Relaxed structures from a DFT study of N on Ge's site next to a vacancy of Ge in Ge (Fd-3m); at the measured lattice

They can include metastable forms, forms that only their symmetry keeps from distorting, and reference structures, such as a clean host or a free molecule. Many lattices were held, and may come from another functional. Learned potentials proposed many of the starting structures, and made any amorphous part.

A supercell with the defect (214 Ge and 1 N atoms, charge -3), relaxed in r2SCAN:
215
Lattice="-16.9712 0.0001 0 -0.0001 16.9732 0 0 0 -16.9735" pbc="T T T"
Ge -1.96 9.355 -16.571
Ge -16.265 0.671 -16.261
Ge -10.622 0.692 -16.267
Ge -4.939 0.691 -16.261
Ge -13.448 3.536 -16.267
Ge -7.774 3.54 -16.27
Ge -2.116 3.532 -16.269
Ge -16.265 6.377 -16.269
Ge -10.624 6.376 -16.261
Ge -4.932 6.383 -16.28
Ge -7.783 9.199 -16.27
Ge -10.644 12.022 -16.261
Ge -4.937 12.022 -16.269
Ge -13.512 14.775 -16.282
Ge -7.778 14.839 -16.267
Ge -13.512 9.294 -16.174
Ge -2.021 14.775 -16.174
Ge -15.07 10.944 -15.134
Ge -0.371 13.218 -15.134
Ge -0.646 7.926 -14.954
Ge -3.389 10.669 -14.954
Ge -12.018 2.129 -14.851
Ge -6.352 2.125 -14.862
Ge -0.699 2.109 -14.86
Ge -14.849 4.963 -14.853
Ge -9.189 4.963 -14.862
Ge -3.517 4.972 -14.864
Ge -12.05 7.806 -14.878
Ge -6.342 7.798 -14.864
Ge -9.206 10.617 -14.86
Ge -6.352 13.438 -14.853
Ge -3.509 16.237 -14.878
Ge -9.186 16.27 -14.851
Ge -12.042 13.449 -14.832
Ge -14.838 16.245 -14.832
Ge -2.091 6.459 -13.526
Ge -4.856 9.224 -13.526
Ge -16.156 9.328 -13.547
Ge -13.501 11.986 -13.499
Ge -1.987 12.131 -13.548
Ge -16.301 14.787 -13.498
Ge -13.44 0.712 -13.436
Ge -7.766 0.711 -13.438
Ge -2.117 0.688 -13.443
Ge -16.266 3.54 -13.446
Ge -10.603 3.548 -13.438
Ge -4.934 3.546 -13.448
Ge -13.438 6.385 -13.439
Ge -7.769 6.381 -13.448
Ge -10.627 9.199 -13.443
Ge -7.774 12.02 -13.446
Ge -10.602 14.847 -13.436
Ge -4.93 14.849 -13.439
Ge -0.704 5.003 -12.072
Ge -14.875 7.823 -12.071
Ge -3.511 7.804 -12.053
Ge -12.047 10.636 -12.051
Ge -6.312 10.612 -12.072
Ge -0.689 10.626 -12.097
Ge -3.492 13.412 -12.071
Ge -14.835 13.452 -12.052
Ge -0.68 16.241 -12.051
Ge -14.849 2.134 -12.016
Ge -9.189 2.125 -12.025
Ge -3.522 2.12 -12.036
Ge -12.027 4.965 -12.028
Ge -6.357 4.958 -12.035
Ge -9.194 7.793 -12.036
Ge -9.181 13.438 -12.017
Ge -12.017 16.27 -12.02
Ge -6.35 16.261 -12.028
Ge -16.269 0.7 -10.614
Ge -10.605 0.709 -10.602
Ge -4.938 0.704 -10.611
Ge -13.437 3.549 -10.599
Ge -7.773 3.541 -10.613
Ge -2.111 3.554 -10.636
Ge -16.252 6.389 -10.632
Ge -10.61 6.378 -10.611
Ge -4.936 6.379 -10.633
Ge -13.442 9.199 -10.629
Ge -7.761 9.205 -10.636
Ge -2.092 9.224 -10.645
Ge -16.26 12.027 -10.643
Ge -10.615 12.018 -10.614
Ge -4.926 12.035 -10.632
Ge -13.44 14.847 -10.606
Ge -2.116 14.845 -10.629
Ge -7.765 14.85 -10.6
Ge -12.027 2.123 -9.187
Ge -6.361 2.116 -9.2
Ge -0.703 2.127 -9.194
Ge -14.861 4.966 -9.195
Ge -9.198 4.954 -9.2
Ge -3.532 4.953 -9.213
Ge -12.034 7.793 -9.2
Ge -6.362 7.784 -9.213
Ge -0.705 7.791 -9.214
Ge -14.856 10.617 -9.211
Ge -9.188 10.613 -9.194
Ge -3.524 10.611 -9.214
Ge -12.018 13.438 -9.187
Ge -6.349 13.426 -9.195
Ge -0.699 13.431 -9.211
Ge -14.849 16.27 -9.187
Ge -9.192 16.26 -9.188
Ge -3.523 16.253 -9.2
Ge -13.44 0.708 -7.762
Ge -7.777 0.701 -7.773
Ge -2.113 0.681 -7.766
Ge -16.264 3.545 -7.768
Ge -10.614 3.538 -7.773
Ge -4.945 3.53 -7.788
Ge -13.446 6.379 -7.772
Ge -7.785 6.371 -7.788
Ge -2.118 6.367 -7.798
Ge -16.268 9.202 -7.783
Ge -10.633 9.203 -7.766
Ge -4.948 9.197 -7.799
Ge -13.447 12.02 -7.775
Ge -7.77 12.022 -7.768
Ge -2.113 12.019 -7.784
Ge -16.267 14.841 -7.775
Ge -10.607 14.847 -7.762
Ge -4.936 14.842 -7.772
Ge -9.202 2.113 -6.359
Ge -3.534 2.104 -6.368
Ge -6.373 4.942 -6.374
Ge -12.036 4.953 -6.36
Ge -0.715 4.963 -6.358
Ge -9.21 7.781 -6.368
Ge -3.545 7.77 -6.39
Ge -6.352 10.601 -6.358
Ge -0.709 10.607 -6.354
Ge -14.851 13.437 -6.353
Ge -6.362 16.251 -6.36
Ge -14.863 2.117 -6.348
Ge -14.86 7.796 -6.349
Ge -12.066 10.608 -6.321
Ge -9.198 13.424 -6.348
Ge -3.52 13.427 -6.349
Ge -0.708 16.222 -6.321
Ge -12.031 16.256 -6.347
Ge -2.121 3.52 -4.954
Ge -4.959 6.356 -4.962
Ge -7.795 9.194 -4.955
Ge -2.143 9.173 -4.966
Ge -16.259 0.681 -4.925
Ge -10.614 0.7 -4.935
Ge -4.944 0.685 -4.942
Ge -13.446 3.538 -4.934
Ge -7.789 3.526 -4.944
Ge -16.276 6.382 -4.931
Ge -10.629 6.371 -4.942
Ge -13.519 9.215 -4.862
Ge -16.265 12.022 -4.932
Ge -10.634 12.028 -4.925
Ge -4.933 12.011 -4.932
Ge -13.443 14.844 -4.92
Ge -7.776 14.841 -4.934
Ge -2.101 14.768 -4.862
Ge -12.04 2.109 -3.52
Ge -6.369 2.102 -3.532
Ge -0.709 2.107 -3.531
Ge -9.213 4.946 -3.532
Ge -3.549 4.929 -3.55
Ge -14.86 4.966 -3.521
Ge -12.042 7.796 -3.52
Ge -6.386 7.767 -3.55
Ge -0.733 7.798 -3.517
Ge -9.207 10.606 -3.531
Ge -3.517 10.583 -3.517
Ge -12.074 13.4 -3.489
Ge -6.348 13.427 -3.522
Ge -14.887 16.214 -3.489
Ge -9.205 16.248 -3.52
Ge -3.52 16.245 -3.52
Ge -14.94 10.659 -3.4
Ge -0.657 13.347 -3.4
Ge -13.451 0.677 -2.11
Ge -7.769 0.675 -2.111
Ge -2.105 0.685 -2.103
Ge -16.27 3.529 -2.114
Ge -10.639 3.545 -2.111
Ge -4.955 3.52 -2.122
Ge -2.144 6.347 -2.142
Ge -7.795 6.36 -2.122
Ge -13.521 6.453 -2.098
Ge -10.629 9.211 -2.102
Ge -4.968 9.172 -2.142
Ge -7.785 12.017 -2.114
Ge -10.637 14.836 -2.11
Ge -4.862 14.766 -2.098
Ge -16.567 9.352 -1.965
Ge -1.963 11.719 -1.965
Ge -13.543 12.109 -1.981
Ge -16.178 14.744 -1.981
N -1.005 10.31 -1.013
Ge -14.86 2.106 -0.698
Ge -9.199 2.116 -0.701
Ge -3.529 2.11 -0.71
Ge -12.069 4.994 -0.708
Ge -6.355 4.96 -0.716
Ge -0.711 4.96 -0.713
Ge -9.205 7.786 -0.71
Ge -3.514 7.801 -0.733
Ge -14.942 7.917 -0.656
Ge -12.074 10.608 -0.703
Ge -6.354 10.604 -0.713
Ge -3.398 13.344 -0.656
Ge -9.209 13.427 -0.698
Ge -12.061 16.227 -0.673
Ge -6.32 16.218 -0.708
Ge -0.707 16.214 -0.703
Ge -15.127 13.16 -0.328
